Relaxed surfaces of C9Zr4Nb2Sc4F2K (R-3m)

Miller indices refer to the conventional cell with roughly a = 3.3 Å, c = 91.3 Å. A slab's termination, or an adsorbate's site, needn't be the most stable one. Unless it was free, the lattice is the bulk crystal's, which may come from another functional.

A (0001) slab (18 C, 4 F, 2 K, 4 Nb, 8 Sc and 8 Zr atoms), relaxed in r2SCAN with the first 34 atoms held:
44
Lattice="3.2926 0 0 0 5.7029 0 0 0 45.9663" pbc="T T F"
C 0 0 12.185
C 1.646 2.851 12.185
Zr 0 1.901 13.73
Zr 1.646 4.752 13.73
C 1.646 0.95 14.962
C 0 3.802 14.962
Sc 0 0 16.352
Sc 1.646 2.851 16.352
C 0 1.901 17.764
C 1.646 4.752 17.764
Nb 1.646 0.95 18.954
Nb 0 3.802 18.954
C 0 0 20.245
C 1.646 2.851 20.245
Zr 0 1.901 21.617
Zr 1.646 4.752 21.617
C 1.646 0.95 22.983
C 0 3.802 22.983
Zr 0 0 24.35
Zr 1.646 2.851 24.35
C 0 1.901 25.721
C 1.646 4.752 25.721
Nb 1.646 0.95 27.013
Nb 0 3.802 27.013
C 0 0 28.203
C 1.646 2.851 28.203
Sc 0 1.901 29.614
Sc 1.646 4.752 29.614
C 1.646 0.95 31.004
C 0 3.802 31.004
Zr 0 0 32.237
Zr 1.646 2.851 32.237
C 0 1.901 33.781
C 1.646 4.752 33.781
K 0 0.071 7.859
F 1.646 4.834 9.618
F 0 1.844 9.701
Sc 1.646 0.962 11.084
Sc 0 3.789 11.069
Sc 1.646 0.939 34.882
Sc 0 3.815 34.897
F 0 0.057 36.265
F 1.646 2.77 36.348
K 0 1.83 38.107

A (1 0 -1 22) slab (45 C, 10 F, 5 K, 10 Nb, 20 Sc and 20 Zr atoms), relaxed in r2SCAN with the first 22 atoms held:
110
Lattice="3.2926 0 0 0 36.9026 0 0 0 25.6278" pbc="T T F"
Sc 0 31.727 12.479
C 1.646 2.979 12.639
F 1.646 29.834 12.627
Zr 0 34.942 12.575
Sc 0 1.278 12.655
Nb 0 4.498 12.748
C 1.646 33.131 12.667
C 1.646 36.496 12.66
C 1.646 6.101 12.799
Zr 0 7.77 12.805
C 1.646 9.434 12.814
Zr 0 11.099 12.823
C 1.646 12.768 12.829
K 0 27.886 12.814
Nb 0 14.37 12.88
C 1.646 15.889 12.989
Sc 0 17.591 12.972
C 1.646 19.275 12.968
C 1.646 22.64 12.961
F 1.646 25.937 13
Zr 0 20.829 13.053
Sc 0 24.044 13.149
K 0 24.45 7.19
F 1.646 26.773 7.834
Sc 0 28.515 7.844
C 1.646 29.88 7.927
Zr 0 31.746 7.949
C 1.646 33.249 7.948
Sc 0 35.052 8.011
C 1.646 36.759 8.048
C 1.646 6.243 8.107
C 1.646 2.921 8.151
Zr 0 4.577 8.186
Zr 0 7.908 8.204
C 1.646 9.612 8.2
Nb 0 1.349 8.267
Sc 0 14.38 8.33
C 1.646 16.003 8.285
C 1.646 19.321 8.313
C 1.646 12.672 8.378
Zr 0 17.595 8.355
Sc 0 20.771 8.414
F 1.646 22.677 8.378
Nb 0 11.173 8.452
F 0 28.235 10.127
Sc 1.646 30.116 10.112
C 0 31.518 10.235
Zr 1.646 33.365 10.233
C 0 1.395 10.316
K 1.646 26.098 10.259
C 0 34.888 10.3
C 0 4.517 10.428
C 0 7.834 10.434
Sc 1.646 36.581 10.361
Nb 1.646 2.954 10.459
Zr 1.646 6.177 10.468
Zr 1.646 9.463 10.539
C 0 11.155 10.5
Nb 1.646 12.816 10.593
Sc 1.646 15.991 10.612
C 0 17.642 10.597
C 0 21.006 10.615
C 0 14.287 10.656
Zr 1.646 19.216 10.668
Sc 1.646 22.432 10.739
F 0 24.259 10.792
F 0 31.512 14.836
Sc 1.646 33.339 14.889
C 0 1.227 15.031
Sc 1.646 2.878 15.016
C 0 4.582 14.972
Nb 1.646 6.053 15.035
C 0 34.765 15.013
Zr 1.646 36.555 14.959
C 0 7.713 15.128
Zr 1.646 9.406 15.088
C 0 11.035 15.194
Zr 1.646 12.692 15.16
C 0 14.351 15.2
Nb 1.646 15.915 15.169
C 0 17.474 15.312
Sc 1.646 19.19 15.267
C 0 20.883 15.327
Zr 1.646 22.407 15.395
C 0 24.253 15.393
K 1.646 29.673 15.369
Sc 1.646 25.655 15.515
F 0 27.536 15.501
C 1.646 6.197 17.25
Nb 0 7.695 17.176
F 1.646 33.094 17.25
Sc 0 35 17.214
Zr 0 1.273 17.273
C 1.646 2.866 17.342
Sc 0 4.488 17.298
C 1.646 36.45 17.315
C 1.646 9.257 17.427
Zr 0 10.961 17.424
Zr 0 14.292 17.442
Nb 0 17.52 17.361
C 1.646 12.626 17.52
C 1.646 15.948 17.476
C 1.646 19.012 17.579
Sc 0 20.719 17.617
C 1.646 22.522 17.68
Zr 0 24.025 17.678
C 1.646 25.891 17.701
Sc 0 27.256 17.784
F 1.646 28.998 17.794
K 0 31.321 18.437
